Relaxed structures from a DFT study of SiH2I2 adsorbed on bare C54-TiSi2(001)

They can include metastable forms and reference structures, such as a clean host or a free molecule. Learned potentials proposed many of the starting structures, and made any amorphous part.

A slab (2 H, 2 I, 65 Si and 32 Ti atoms), relaxed in r2SCAN+rVV10 with the first 48 atoms held:
101
Lattice="12.5473 0 0 -1.763 12.492 0 0 0 27" pbc="T T F"
Si 4.962 0.254 5
Ti 2.242 0.781 5
Si 12.07 1.307 5
Si 9.447 1.816 5
Ti 6.727 2.342 5
Si 4.008 2.869 5
Si 1.384 3.377 5
Ti 11.212 3.904 5
Si 8.493 4.43 5
Si 5.869 4.939 5
Ti 3.15 5.465 5
Si 0.43 5.992 5
Si 10.354 6.5 5
Ti 7.635 7.027 5
Si 4.915 7.553 5
Si 2.292 8.062 5
Ti -0.428 8.588 5
Si 9.4 9.115 5
Si 6.776 9.623 5
Ti 4.057 10.15 5
Si 1.337 10.676 5
Si -1.286 11.184 5
Ti 8.542 11.711 5
Si 5.822 12.238 5
Ti 0 0 7.127
Si 9.828 0.527 7.127
Si 7.204 1.035 7.127
Ti 4.485 1.562 7.127
Si 1.765 2.088 7.127
Si 11.689 2.596 7.127
Ti 8.97 3.123 7.127
Si 6.25 3.65 7.127
Si 3.627 4.158 7.127
Ti 0.907 4.684 7.127
Si 10.735 5.211 7.127
Si 8.112 5.719 7.127
Ti 5.392 6.246 7.127
Si 2.673 6.773 7.127
Si 0.049 7.281 7.127
Ti 9.877 7.808 7.127
Si 7.157 8.334 7.127
Si 4.534 8.842 7.127
Ti 1.815 9.369 7.127
Si -0.905 9.896 7.127
Si 9.019 10.404 7.127
Ti 6.299 10.931 7.127
Si 3.58 11.457 7.127
Si 0.956 11.965 7.127
Si 3.595 0.475 9.241
Ti 10.781 1.547 9.233
Si 1.81 5.752 9.245
Ti 3.602 7.812 9.236
Ti 0.022 10.93 9.24
Si 0.949 0.986 9.289
Si 8.039 2.103 9.263
Si 5.393 2.636 9.293
Si 0.014 3.615 9.258
Si 9.911 4.087 9.287
Ti 7.189 4.689 9.324
Si 4.454 5.248 9.341
Si 8.97 6.754 9.281
Si 6.328 7.247 9.288
Si 0.87 8.386 9.284
Si 10.781 8.886 9.261
Ti 8.085 9.372 9.321
Si 5.381 9.871 9.259
Si 2.755 10.36 9.285
Si 9.839 11.492 9.289
Si 7.224 11.99 9.259
Ti 4.511 12.484 9.32
Ti 2.695 3.123 9.367
Ti -0.882 6.242 9.361
Si 3.199 1.559 11.34
Si 11.175 0.362 11.448
Ti 8.455 0.798 11.41
Si 5.74 1.45 11.383
Ti 0.522 2.284 11.387
Si 7.787 3.331 11.361
Si -0.345 4.701 11.391
Si 2.183 4.675 11.365
Ti 9.55 5.419 11.394
Ti 1.276 7.07 11.378
Si 11.103 7.787 11.385
Si 8.546 7.873 11.415
Ti 5.897 8.553 11.387
Si 3.136 9.026 11.424
Si 0.459 9.717 11.439
Ti 10.257 10.203 11.407
Si 7.565 10.841 11.371
Si 5.039 11.017 11.372
Ti 2.342 11.665 11.399
Si 10.359 2.722 11.463
Ti 4.845 3.905 11.538
Si 3.993 6.64 11.463
Si -0.402 12.107 11.46
Si 6.755 5.908 11.589
H 9.578 5.468 13.316
Si 8.011 5.444 13.562
I 3.925 3.756 14.093
H 7.886 6.601 14.494
I 7.915 3.458 15.072

A slab (2 H, 2 I, 65 Si and 32 Ti atoms), relaxed in r2SCAN+rVV10 with the first 48 atoms held:
101
Lattice="12.5473 0 0 -1.763 12.492 0 0 0 27" pbc="T T F"
Si 4.962 0.254 5
Ti 2.242 0.781 5
Si 12.07 1.307 5
Si 9.447 1.816 5
Ti 6.727 2.342 5
Si 4.008 2.869 5
Si 1.384 3.377 5
Ti 11.212 3.904 5
Si 8.493 4.43 5
Si 5.869 4.939 5
Ti 3.15 5.465 5
Si 0.43 5.992 5
Si 10.354 6.5 5
Ti 7.635 7.027 5
Si 4.915 7.553 5
Si 2.292 8.062 5
Ti -0.428 8.588 5
Si 9.4 9.115 5
Si 6.776 9.623 5
Ti 4.057 10.15 5
Si 1.337 10.676 5
Si -1.286 11.184 5
Ti 8.542 11.711 5
Si 5.822 12.238 5
Ti 0 0 7.127
Si 9.828 0.527 7.127
Si 7.204 1.035 7.127
Ti 4.485 1.562 7.127
Si 1.765 2.088 7.127
Si 11.689 2.596 7.127
Ti 8.97 3.123 7.127
Si 6.25 3.65 7.127
Si 3.627 4.158 7.127
Ti 0.907 4.684 7.127
Si 10.735 5.211 7.127
Si 8.112 5.719 7.127
Ti 5.392 6.246 7.127
Si 2.673 6.773 7.127
Si 0.049 7.281 7.127
Ti 9.877 7.808 7.127
Si 7.157 8.334 7.127
Si 4.534 8.842 7.127
Ti 1.815 9.369 7.127
Si -0.905 9.896 7.127
Si 9.019 10.404 7.127
Ti 6.299 10.931 7.127
Si 3.58 11.457 7.127
Si 0.956 11.965 7.127
Si 8.058 2.043 9.245
Si 9.883 4.169 9.244
Si 6.288 7.328 9.238
Ti 8.083 9.366 9.237
Si 9.88 11.412 9.238
Ti 4.511 12.49 9.235
Si 3.547 0.57 9.274
Si 0.906 1.055 9.279
Si 5.418 2.568 9.319
Ti 2.684 3.125 9.274
Ti 7.201 4.677 9.345
Si 4.505 5.182 9.28
Si 1.844 5.688 9.331
Ti -0.879 6.249 9.279
Si 8.939 6.82 9.274
Ti 3.61 7.822 9.307
Si 0.899 8.313 9.268
Si 10.823 8.799 9.271
Si 5.351 9.937 9.286
Si 2.728 10.439 9.252
Ti 0.025 10.928 9.323
Si 7.236 11.919 9.287
Ti 10.753 1.555 9.365
Si -0.025 3.696 9.357
Si 11.247 0.015 11.348
Si 6.628 6.224 11.332
Ti 8.549 0.705 11.395
Si 5.852 1.214 11.429
Si 3.243 1.82 11.392
Si 7.714 3.124 11.355
Si 10.214 3.057 11.383
Ti 9.25 5.459 11.364
Si 4.14 6.364 11.373
Si 11.032 7.505 11.405
Si 8.498 8.157 11.441
Ti 5.771 8.627 11.396
Si 3.103 9.324 11.364
Si 0.554 9.469 11.378
Ti 10.375 10.101 11.384
Si 7.646 10.552 11.449
Si 4.926 11.26 11.428
Ti 2.219 11.764 11.391
Si -0.534 12.358 11.373
Ti 0.373 2.314 11.489
Si 2.475 4.37 11.458
Si 11.806 5.036 11.53
Ti 1.482 7.049 11.456
Ti 5.069 3.903 11.56
Si 0.956 4.995 13.061
H 1.478 6.524 13.294
I 11.592 1.914 13.968
I 5.392 4.005 14.213
H 0.907 4.606 14.487

A slab (2 H, 2 I, 65 Si and 32 Ti atoms), relaxed in r2SCAN+rVV10 with the first 48 atoms held:
101
Lattice="12.5473 0 0 -1.763 12.492 0 0 0 27" pbc="T T F"
Si 4.962 0.254 5
Ti 2.242 0.781 5
Si 12.07 1.307 5
Si 9.447 1.816 5
Ti 6.727 2.342 5
Si 4.008 2.869 5
Si 1.384 3.377 5
Ti 11.212 3.904 5
Si 8.493 4.43 5
Si 5.869 4.939 5
Ti 3.15 5.465 5
Si 0.43 5.992 5
Si 10.354 6.5 5
Ti 7.635 7.027 5
Si 4.915 7.553 5
Si 2.292 8.062 5
Ti -0.428 8.588 5
Si 9.4 9.115 5
Si 6.776 9.623 5
Ti 4.057 10.15 5
Si 1.337 10.676 5
Si -1.286 11.184 5
Ti 8.542 11.711 5
Si 5.822 12.238 5
Ti 0 0 7.127
Si 9.828 0.527 7.127
Si 7.204 1.035 7.127
Ti 4.485 1.562 7.127
Si 1.765 2.088 7.127
Si 11.689 2.596 7.127
Ti 8.97 3.123 7.127
Si 6.25 3.65 7.127
Si 3.627 4.158 7.127
Ti 0.907 4.684 7.127
Si 10.735 5.211 7.127
Si 8.112 5.719 7.127
Ti 5.392 6.246 7.127
Si 2.673 6.773 7.127
Si 0.049 7.281 7.127
Ti 9.877 7.808 7.127
Si 7.157 8.334 7.127
Si 4.534 8.842 7.127
Ti 1.815 9.369 7.127
Si -0.905 9.896 7.127
Si 9.019 10.404 7.127
Ti 6.299 10.931 7.127
Si 3.58 11.457 7.127
Si 0.956 11.965 7.127
Si 6.312 7.297 9.248
Ti 3.595 7.818 9.242
Si 10.806 8.855 9.241
Ti 0.038 10.919 9.232
Si 3.581 0.496 9.252
Si 0.934 0.981 9.337
Ti 10.761 1.548 9.347
Si 8.044 2.088 9.256
Si 5.386 2.619 9.288
Si -0.012 3.624 9.277
Si 9.896 4.152 9.295
Ti 7.176 4.688 9.329
Si 4.457 5.244 9.316
Si 1.822 5.751 9.252
Ti -0.879 6.249 9.3
Si 8.95 6.77 9.288
Si 0.878 8.37 9.285
Ti 8.097 9.367 9.27
Si 5.371 9.877 9.26
Si 2.765 10.372 9.284
Si 9.862 11.46 9.271
Si 7.24 11.949 9.28
Ti 4.513 12.478 9.302
Ti 2.687 3.128 9.358
Si -0.438 4.793 11.343
Si 6.623 6.136 11.337
Si 11.135 7.685 11.329
Ti 8.473 0.772 11.393
Si 5.741 1.425 11.367
Si 3.165 1.583 11.366
Si 7.71 3.241 11.351
Si 2.142 4.646 11.371
Si 4.012 6.58 11.425
Ti 1.322 7.073 11.399
Si 8.57 8.011 11.38
Ti 5.858 8.581 11.41
Si 3.148 9.068 11.415
Si 0.501 9.694 11.408
Ti 10.303 10.129 11.384
Si 7.625 10.726 11.405
Si 5.06 11.05 11.369
Ti 2.337 11.687 11.402
Si -0.444 12.072 11.448
Si 11.162 0.158 11.529
Ti 0.477 2.335 11.475
Si 10.26 2.882 11.524
Ti 4.899 3.929 11.532
Ti 9.427 5.457 11.519
Si 11.178 1.675 13.267
H 0.167 2.201 13.382
I 4.92 3.946 14.182
I 9.412 5.349 14.175
H 10.923 1.544 14.727

A slab (2 H, 2 I, 65 Si and 32 Ti atoms), relaxed in r2SCAN+rVV10 with the first 48 atoms held:
101
Lattice="12.5473 0 0 -1.763 12.492 0 0 0 27" pbc="T T F"
Si 4.962 0.254 5
Ti 2.242 0.781 5
Si 12.07 1.307 5
Si 9.447 1.816 5
Ti 6.727 2.342 5
Si 4.008 2.869 5
Si 1.384 3.377 5
Ti 11.212 3.904 5
Si 8.493 4.43 5
Si 5.869 4.939 5
Ti 3.15 5.465 5
Si 0.43 5.992 5
Si 10.354 6.5 5
Ti 7.635 7.027 5
Si 4.915 7.553 5
Si 2.292 8.062 5
Ti -0.428 8.588 5
Si 9.4 9.115 5
Si 6.776 9.623 5
Ti 4.057 10.15 5
Si 1.337 10.676 5
Si -1.286 11.184 5
Ti 8.542 11.711 5
Si 5.822 12.238 5
Ti 0 0 7.127
Si 9.828 0.527 7.127
Si 7.204 1.035 7.127
Ti 4.485 1.562 7.127
Si 1.765 2.088 7.127
Si 11.689 2.596 7.127
Ti 8.97 3.123 7.127
Si 6.25 3.65 7.127
Si 3.627 4.158 7.127
Ti 0.907 4.684 7.127
Si 10.735 5.211 7.127
Si 8.112 5.719 7.127
Ti 5.392 6.246 7.127
Si 2.673 6.773 7.127
Si 0.049 7.281 7.127
Ti 9.877 7.808 7.127
Si 7.157 8.334 7.127
Si 4.534 8.842 7.127
Ti 1.815 9.369 7.127
Si -0.905 9.896 7.127
Si 9.019 10.404 7.127
Ti 6.299 10.931 7.127
Si 3.58 11.457 7.127
Si 0.956 11.965 7.127
Si 9.878 4.179 9.247
Ti 8.077 9.373 9.243
Si 2.737 10.417 9.243
Si 9.877 11.416 9.242
Ti 4.525 12.482 9.234
Si 3.557 0.538 9.273
Si 0.931 1.044 9.308
Si 8.058 2.067 9.258
Si 5.416 2.545 9.335
Ti 2.705 3.116 9.338
Si -0.014 3.641 9.298
Si 4.471 5.188 9.273
Si 1.833 5.714 9.299
Ti 11.66 6.25 9.282
Si 8.936 6.826 9.28
Si 6.301 7.318 9.254
Ti 3.607 7.811 9.301
Si 0.892 8.321 9.286
Si 10.809 8.839 9.26
Si 5.361 9.929 9.281
Ti 0.032 10.928 9.275
Si 7.246 11.925 9.284
Ti 10.747 1.557 9.356
Ti 7.184 4.691 9.355
Si 11.301 0.042 11.335
Si 4.06 6.354 11.338
Si 3.069 9.255 11.332
Ti 8.572 0.739 11.378
Si 5.797 1.142 11.448
Si 7.629 3.14 11.402
Si 10.176 3.077 11.36
Si -0.393 4.869 11.37
Ti 9.351 5.502 11.365
Si 6.641 6.211 11.381
Si 11.111 7.612 11.35
Si 8.503 8.145 11.438
Ti 5.793 8.636 11.4
Si 0.512 9.55 11.372
Ti 10.378 10.131 11.407
Si 7.646 10.588 11.44
Si 4.966 11.252 11.408
Ti 2.229 11.697 11.381
Si -0.448 12.285 11.399
Si 3.126 1.744 11.52
Ti 4.98 3.907 11.473
Si 2.202 4.444 11.516
Ti 1.365 7.014 11.535
Ti 0.4 2.338 11.56
Si 3.131 3.254 13.267
H 4.67 3.78 13.369
I 12.194 2.118 14.153
I 1.519 6.932 14.195
H 2.877 3.125 14.725

A slab (2 H, 2 I, 65 Si and 32 Ti atoms), relaxed in rev-vdW-DF2 with the first 48 atoms held:
101
Lattice="12.6175 0 0 -1.7729 12.5619 0 0 0 27.1512" pbc="T T F"
Si 4.99 0.255 5.028
Ti 2.255 0.785 5.028
Si 12.138 1.314 5.028
Si 9.5 1.826 5.028
Ti 6.765 2.355 5.028
Si 4.03 2.885 5.028
Si 1.392 3.396 5.028
Ti 11.275 3.926 5.028
Si 8.541 4.455 5.028
Si 5.902 4.967 5.028
Ti 3.168 5.496 5.028
Si 0.432 6.026 5.028
Si 10.412 6.536 5.028
Ti 7.678 7.066 5.028
Si 4.942 7.595 5.028
Si 2.305 8.107 5.028
Ti -0.43 8.636 5.028
Si 9.453 9.166 5.028
Si 6.814 9.677 5.028
Ti 4.08 10.207 5.028
Si 1.344 10.736 5.028
Si -1.293 11.247 5.028
Ti 8.59 11.777 5.028
Si 5.855 12.306 5.028
Ti 0 0 7.167
Si 9.883 0.53 7.167
Si 7.244 1.041 7.167
Ti 4.51 1.571 7.167
Si 1.775 2.1 7.167
Si 11.755 2.611 7.167
Ti 9.02 3.141 7.167
Si 6.285 3.67 7.167
Si 3.647 4.181 7.167
Ti 0.912 4.71 7.167
Si 10.795 5.24 7.167
Si 8.157 5.751 7.167
Ti 5.422 6.281 7.167
Si 2.688 6.811 7.167
Si 0.049 7.322 7.167
Ti 9.932 7.852 7.167
Si 7.197 8.381 7.167
Si 4.559 8.892 7.167
Ti 1.825 9.421 7.167
Si -0.91 9.951 7.167
Si 9.069 10.462 7.167
Ti 6.334 10.992 7.167
Si 3.6 11.521 7.167
Si 0.961 12.032 7.167
Si 3.569 0.568 9.336
Si 0.918 1.065 9.314
Si 8.12 2.065 9.302
Ti 2.716 3.139 9.312
Si -0.032 3.716 9.337
Si 9.927 4.214 9.327
Si 4.513 5.217 9.329
Si 1.854 5.709 9.336
Ti 11.727 6.278 9.313
Si 6.324 7.359 9.303
Si 0.907 8.356 9.315
Si 10.873 8.851 9.337
Ti 8.136 9.427 9.295
Si 5.391 9.996 9.338
Si 2.739 10.487 9.314
Si 9.934 11.495 9.315
Si 7.277 11.986 9.335
Ti 4.535 12.559 9.297
Ti 10.825 1.57 9.38
Si 5.451 2.57 9.361
Ti 7.221 4.707 9.385
Si 8.991 6.856 9.363
Ti 3.616 7.855 9.37
Ti 0.026 10.992 9.395
Ti 8.633 0.741 11.443
Ti 0.385 2.389 11.445
Si 7.733 3.175 11.424
Si 6.711 6.234 11.411
Ti 1.443 7.034 11.45
Ti 10.449 10.169 11.446
Ti 2.218 11.808 11.445
Si 11.329 0.074 11.458
Si 5.883 1.184 11.532
Si 3.196 1.887 11.506
Si 10.294 3.044 11.451
Ti 5.036 3.912 11.506
Si 2.246 4.391 11.493
Si -0.422 5.037 11.514
Ti 9.401 5.53 11.513
Si 4.15 6.405 11.452
Si 11.262 7.53 11.5
Si 8.541 8.249 11.536
Ti 5.806 8.677 11.453
Si 3.115 9.336 11.456
Si 0.563 9.491 11.461
Si 7.682 10.643 11.514
Si 4.976 11.347 11.519
Si -0.515 12.492 11.459
I 5.174 3.955 14.365
I 9.285 5.522 14.376
H 6.348 7.058 14.423
Si 6.829 5.781 15.033
H 6.788 5.85 16.526

A slab (2 H, 2 I, 65 Si and 32 Ti atoms), relaxed in vdW-DF2 with the first 48 atoms held:
101
Lattice="12.8861 0 0 -1.8106 12.8293 0 0 0 27.729" pbc="T T F"
Si 5.096 0.261 5.135
Ti 2.303 0.802 5.135
Si 12.396 1.342 5.135
Si 9.702 1.865 5.135
Ti 6.909 2.405 5.135
Si 4.116 2.946 5.135
Si 1.421 3.468 5.135
Ti 11.515 4.009 5.135
Si 8.722 4.55 5.135
Si 6.028 5.072 5.135
Ti 3.235 5.613 5.135
Si 0.442 6.154 5.135
Si 10.634 6.676 5.135
Ti 7.841 7.217 5.135
Si 5.048 7.757 5.135
Si 2.354 8.28 5.135
Ti -0.44 8.82 5.135
Si 9.654 9.361 5.135
Si 6.959 9.883 5.135
Ti 4.166 10.424 5.135
Si 1.373 10.964 5.135
Si -1.321 11.486 5.135
Ti 8.773 12.027 5.135
Si 5.979 12.568 5.135
Ti 0 0 7.319
Si 10.093 0.541 7.319
Si 7.399 1.063 7.319
Ti 4.606 1.604 7.319
Si 1.813 2.144 7.319
Si 12.005 2.666 7.319
Ti 9.212 3.207 7.319
Si 6.419 3.749 7.319
Si 3.725 4.27 7.319
Ti 0.931 4.811 7.319
Si 11.025 5.352 7.319
Si 8.331 5.873 7.319
Ti 5.538 6.415 7.319
Si 2.745 6.956 7.319
Si 0.05 7.478 7.319
Ti 10.144 8.019 7.319
Si 7.35 8.559 7.319
Si 4.656 9.081 7.319
Ti 1.864 9.622 7.319
Si -0.929 10.163 7.319
Si 9.262 10.685 7.319
Ti 6.469 11.226 7.319
Si 3.677 11.766 7.319
Si 0.982 12.288 7.319
Si 0.866 1.113 9.43
Si 1.001 8.507 9.43
Si 3.776 0.507 9.489
Si 8.397 2.095 9.451
Si 5.412 2.718 9.514
Si -0.066 3.837 9.476
Ti 7.375 4.812 9.508
Si 1.927 5.784 9.476
Si 9.346 6.906 9.515
Si 6.345 7.529 9.451
Si 10.971 9.113 9.491
Si 5.446 10.237 9.51
Si 2.807 10.651 9.532
Ti 0.027 11.224 9.529
Si 10.131 11.801 9.529
Si 7.491 12.217 9.511
Ti 6.449 0.034 9.579
Ti 11.086 1.581 9.569
Ti 2.761 3.182 9.573
Si 10.137 4.229 9.553
Si 4.612 5.392 9.554
Ti -0.894 6.439 9.577
Ti 3.662 8.041 9.571
Ti 8.299 9.587 9.582
Si 7.074 2.741 11.349
Si 7.686 6.905 11.339
Si -0.197 9.192 11.442
Si 2.038 0.4 11.453
Ti 8.801 0.746 11.612
Ti 0.395 2.471 11.568
Ti 1.465 7.143 11.57
Ti 5.95 8.882 11.61
Ti 10.423 10.362 11.636
Ti 2.517 12.096 11.635
Si 12.21 0.107 11.747
Si 10.284 2.972 11.678
Ti 4.887 4.037 11.72
Si 2.165 4.653 11.711
Si -0.308 4.956 11.719
Ti 9.848 5.586 11.718
Si 4.466 6.652 11.679
Si 2.523 9.514 11.751
Si 7.707 11.1 11.751
Si 5.226 11.356 11.751
Si 2.893 2.505 12.443
Si 6.341 0.659 12.524
Si 11.849 7.093 12.458
Si 8.414 8.973 12.527
H 6.594 7.112 14.714
I 5.269 4.078 14.813
I 9.331 5.268 14.857
Si 6.944 5.881 15.45
H 6.893 6.051 16.916

A slab (2 H, 2 I, 65 Si and 32 Ti atoms), relaxed in optB88-vdW with the first 48 atoms held:
101
Lattice="12.6778 0 0 -1.7814 12.6219 0 0 0 27.2808" pbc="T T F"
Si 5.014 0.257 5.052
Ti 2.265 0.789 5.052
Si 12.195 1.321 5.052
Si 9.545 1.835 5.052
Ti 6.797 2.366 5.052
Si 4.05 2.899 5.052
Si 1.398 3.412 5.052
Ti 11.329 3.945 5.052
Si 8.581 4.476 5.052
Si 5.93 4.99 5.052
Ti 3.183 5.522 5.052
Si 0.434 6.054 5.052
Si 10.462 6.568 5.052
Ti 7.714 7.1 5.052
Si 4.966 7.632 5.052
Si 2.316 8.146 5.052
Ti -0.433 8.677 5.052
Si 9.498 9.21 5.052
Si 6.847 9.723 5.052
Ti 4.099 10.256 5.052
Si 1.351 10.787 5.052
Si -1.299 11.3 5.052
Ti 8.631 11.833 5.052
Si 5.883 12.365 5.052
Ti 0 0 7.201
Si 9.93 0.532 7.201
Si 7.279 1.046 7.201
Ti 4.532 1.578 7.201
Si 1.783 2.11 7.201
Si 11.811 2.623 7.201
Ti 9.063 3.156 7.201
Si 6.315 3.688 7.201
Si 3.665 4.201 7.201
Ti 0.916 4.733 7.201
Si 10.847 5.265 7.201
Si 8.196 5.779 7.201
Ti 5.448 6.311 7.201
Si 2.701 6.843 7.201
Si 0.049 7.357 7.201
Ti 9.98 7.889 7.201
Si 7.231 8.421 7.201
Si 4.581 8.934 7.201
Ti 1.834 9.466 7.201
Si -0.914 9.999 7.201
Si 9.113 10.512 7.201
Ti 6.364 11.045 7.201
Si 3.617 11.576 7.201
Si 0.966 12.089 7.201
Si 8.162 2.075 9.341
Ti 2.729 3.155 9.341
Ti 11.784 6.307 9.344
Si 6.351 7.393 9.34
Ti 8.176 9.472 9.329
Ti 4.555 12.619 9.329
Si 3.582 0.586 9.378
Si 0.918 1.074 9.354
Ti 10.877 1.576 9.433
Si 5.476 2.575 9.407
Si -0.037 3.746 9.381
Si 9.971 4.239 9.368
Ti 7.256 4.729 9.433
Si 4.54 5.233 9.368
Si 1.867 5.721 9.381
Si 9.036 6.895 9.41
Ti 3.634 7.894 9.427
Si 0.917 8.393 9.355
Si 10.927 8.88 9.379
Si 5.417 10.054 9.374
Si 2.744 10.543 9.354
Ti 0.026 11.044 9.45
Si 9.988 11.545 9.356
Si 7.312 12.035 9.372
Si 11.397 0.037 11.513
Ti 8.689 0.739 11.471
Ti 0.358 2.404 11.477
Si 10.319 3.084 11.496
Si 7.766 3.163 11.474
Ti 5.073 3.926 11.545
Si 6.749 6.294 11.459
Si 4.195 6.403 11.495
Ti 1.478 7.062 11.48
Ti 5.818 8.725 11.476
Si 3.115 9.425 11.511
Si 0.574 9.502 11.515
Ti 10.512 10.202 11.476
Ti 2.213 11.881 11.476
Si -0.526 12.585 11.513
Si 5.932 1.147 11.602
Si 3.186 1.944 11.578
Si 2.244 4.359 11.564
Si -0.414 5.111 11.585
Ti 9.435 5.559 11.552
Si 11.339 7.524 11.569
Si 8.559 8.334 11.61
Si 7.72 10.685 11.571
Si 4.998 11.414 11.576
I 5.226 3.942 14.431
I 9.316 5.529 14.442
H 6.378 7.042 14.55
Si 6.87 5.763 15.13
H 6.84 5.803 16.619

The free adsorbate (2 H, 2 I and 1 Si atoms), relaxed in optB88-vdW:
5
pbc="F F F"
Si -0.123 0.179 0.023
H -0.172 1.28 -0.964
H -1.007 0.441 1.18
I 2.182 -0.022 0.839
I -0.88 -1.878 -1.079

A slab (2 H, 2 I, 65 Si and 32 Ti atoms), relaxed in rev-vdW-DF2 with the first 48 atoms held:
101
Lattice="12.6175 0 0 -1.7729 12.5619 0 0 0 27.1512" pbc="T T F"
Si 4.99 0.255 5.028
Ti 2.255 0.785 5.028
Si 12.138 1.314 5.028
Si 9.5 1.826 5.028
Ti 6.765 2.355 5.028
Si 4.03 2.885 5.028
Si 1.392 3.396 5.028
Ti 11.275 3.926 5.028
Si 8.541 4.455 5.028
Si 5.902 4.967 5.028
Ti 3.168 5.496 5.028
Si 0.432 6.026 5.028
Si 10.412 6.536 5.028
Ti 7.678 7.066 5.028
Si 4.942 7.595 5.028
Si 2.305 8.107 5.028
Ti -0.43 8.636 5.028
Si 9.453 9.166 5.028
Si 6.814 9.677 5.028
Ti 4.08 10.207 5.028
Si 1.344 10.736 5.028
Si -1.293 11.247 5.028
Ti 8.59 11.777 5.028
Si 5.855 12.306 5.028
Ti 0 0 7.167
Si 9.883 0.53 7.167
Si 7.244 1.041 7.167
Ti 4.51 1.571 7.167
Si 1.775 2.1 7.167
Si 11.755 2.611 7.167
Ti 9.02 3.141 7.167
Si 6.285 3.67 7.167
Si 3.647 4.181 7.167
Ti 0.912 4.71 7.167
Si 10.795 5.24 7.167
Si 8.157 5.751 7.167
Ti 5.422 6.281 7.167
Si 2.688 6.811 7.167
Si 0.049 7.322 7.167
Ti 9.932 7.852 7.167
Si 7.197 8.381 7.167
Si 4.559 8.892 7.167
Ti 1.825 9.421 7.167
Si -0.91 9.951 7.167
Si 9.069 10.462 7.167
Ti 6.334 10.992 7.167
Si 3.6 11.521 7.167
Si 0.961 12.032 7.167
Si 3.606 0.505 9.306
Si 8.096 2.104 9.307
Si 5.41 2.632 9.342
Si -0.005 3.647 9.327
Si 9.946 4.176 9.342
Si 1.825 5.776 9.305
Ti -0.884 6.284 9.35
Si 9.008 6.812 9.338
Si 6.336 7.335 9.3
Ti 3.614 7.862 9.295
Si 0.891 8.415 9.332
Si 10.857 8.899 9.296
Ti 8.141 9.422 9.323
Si 5.408 9.939 9.313
Si 2.768 10.433 9.333
Ti 0.036 10.982 9.286
Si 9.925 11.526 9.318
Si 7.268 12.021 9.328
Ti 4.535 12.551 9.348
Si 0.93 0.991 9.384
Ti 10.82 1.559 9.4
Ti 2.705 3.147 9.4
Ti 7.217 4.714 9.378
Si 4.489 5.269 9.364
Ti 8.518 0.778 11.441
Si 5.775 1.422 11.436
Si 3.179 1.61 11.437
Si 7.749 3.266 11.422
Si 2.161 4.652 11.44
Si -0.444 4.824 11.411
Si 6.676 6.165 11.408
Ti 1.335 7.107 11.446
Si 11.21 7.721 11.405
Si 8.623 8.059 11.447
Ti 10.358 10.188 11.429
Si 5.073 11.126 11.44
Ti 2.342 11.756 11.45
Ti 0.487 2.354 11.521
Si 4.042 6.606 11.489
Ti 5.887 8.629 11.455
Si 3.161 9.127 11.481
Si 0.504 9.742 11.474
Si 7.658 10.79 11.468
Si -0.47 12.157 11.51
Si 11.223 0.164 11.597
Si 10.312 2.897 11.59
Ti 4.935 3.949 11.577
Ti 9.483 5.49 11.558
Si 11.265 1.695 13.342
H 0.19 2.225 13.442
I 4.966 3.977 14.228
I 9.47 5.372 14.215
H 11.016 1.559 14.814

A slab (2 H, 2 I, 65 Si and 32 Ti atoms), relaxed in vdW-DF2 with the first 48 atoms held:
101
Lattice="12.8861 0 0 -1.8106 12.8293 0 0 0 27.729" pbc="T T F"
Si 5.096 0.261 5.135
Ti 2.303 0.802 5.135
Si 12.396 1.342 5.135
Si 9.702 1.865 5.135
Ti 6.909 2.405 5.135
Si 4.116 2.946 5.135
Si 1.421 3.468 5.135
Ti 11.515 4.009 5.135
Si 8.722 4.55 5.135
Si 6.028 5.072 5.135
Ti 3.235 5.613 5.135
Si 0.442 6.154 5.135
Si 10.634 6.676 5.135
Ti 7.841 7.217 5.135
Si 5.048 7.757 5.135
Si 2.354 8.28 5.135
Ti -0.44 8.82 5.135
Si 9.654 9.361 5.135
Si 6.959 9.883 5.135
Ti 4.166 10.424 5.135
Si 1.373 10.964 5.135
Si -1.321 11.486 5.135
Ti 8.773 12.027 5.135
Si 5.979 12.568 5.135
Ti 0 0 7.319
Si 10.093 0.541 7.319
Si 7.399 1.063 7.319
Ti 4.606 1.604 7.319
Si 1.813 2.144 7.319
Si 12.005 2.666 7.319
Ti 9.212 3.207 7.319
Si 6.419 3.749 7.319
Si 3.725 4.27 7.319
Ti 0.931 4.811 7.319
Si 11.025 5.352 7.319
Si 8.331 5.873 7.319
Ti 5.538 6.415 7.319
Si 2.745 6.956 7.319
Si 0.05 7.478 7.319
Ti 10.144 8.019 7.319
Si 7.35 8.559 7.319
Si 4.656 9.081 7.319
Ti 1.864 9.622 7.319
Si -0.929 10.163 7.319
Si 9.262 10.685 7.319
Ti 6.469 11.226 7.319
Si 3.677 11.766 7.319
Si 0.982 12.288 7.319
Si 3.774 0.475 9.457
Si 0.804 1.124 9.463
Si 8.234 2.219 9.47
Si -0.053 3.788 9.479
Si 10.136 4.279 9.54
Ti 7.342 4.832 9.537
Si 4.507 5.303 9.487
Si 1.942 5.836 9.534
Si 6.55 7.495 9.488
Si 0.926 8.592 9.52
Si 11.125 9.076 9.499
Ti 8.334 9.609 9.546
Si 5.534 10.181 9.503
Si 2.814 10.62 9.488
Si 10.173 11.791 9.522
Si 7.421 12.281 9.475
Ti 4.647 12.823 9.53
Ti 11.02 1.593 9.556
Si 5.486 2.673 9.576
Ti 2.746 3.205 9.551
Ti -0.906 6.436 9.55
Si 9.182 6.901 9.561
Ti 3.748 7.966 9.593
Ti 0.031 11.232 9.589
Si 2.334 0.928 11.34
Si 5.636 6.342 11.43
Ti 8.619 0.818 11.543
Ti 0.321 2.462 11.649
Si 7.807 3.346 11.618
Si -0.385 4.957 11.626
Ti 1.389 7.17 11.627
Ti 10.534 10.426 11.592
Ti 2.422 11.998 11.649
Si 5.76 1.422 11.679
Si 2.11 4.612 11.693
Si 11.254 7.918 11.669
Si 8.672 7.996 11.687
Ti 6.065 8.882 11.663
Si 3.353 9.586 11.705
Si 7.792 11.135 11.672
Si 5.279 11.386 11.673
Si 11.248 0.154 11.826
Si 10.417 2.841 11.799
Ti 4.969 3.925 11.832
Ti 9.816 5.569 11.835
Si 0.707 9.695 11.769
Si -0.214 11.72 12.47
Si 3.845 7.477 12.59
Si 11.478 1.685 13.569
H 0.109 2.179 13.605
I 4.739 3.951 14.524
I 9.662 5.417 14.548
H 11.224 1.569 15.029
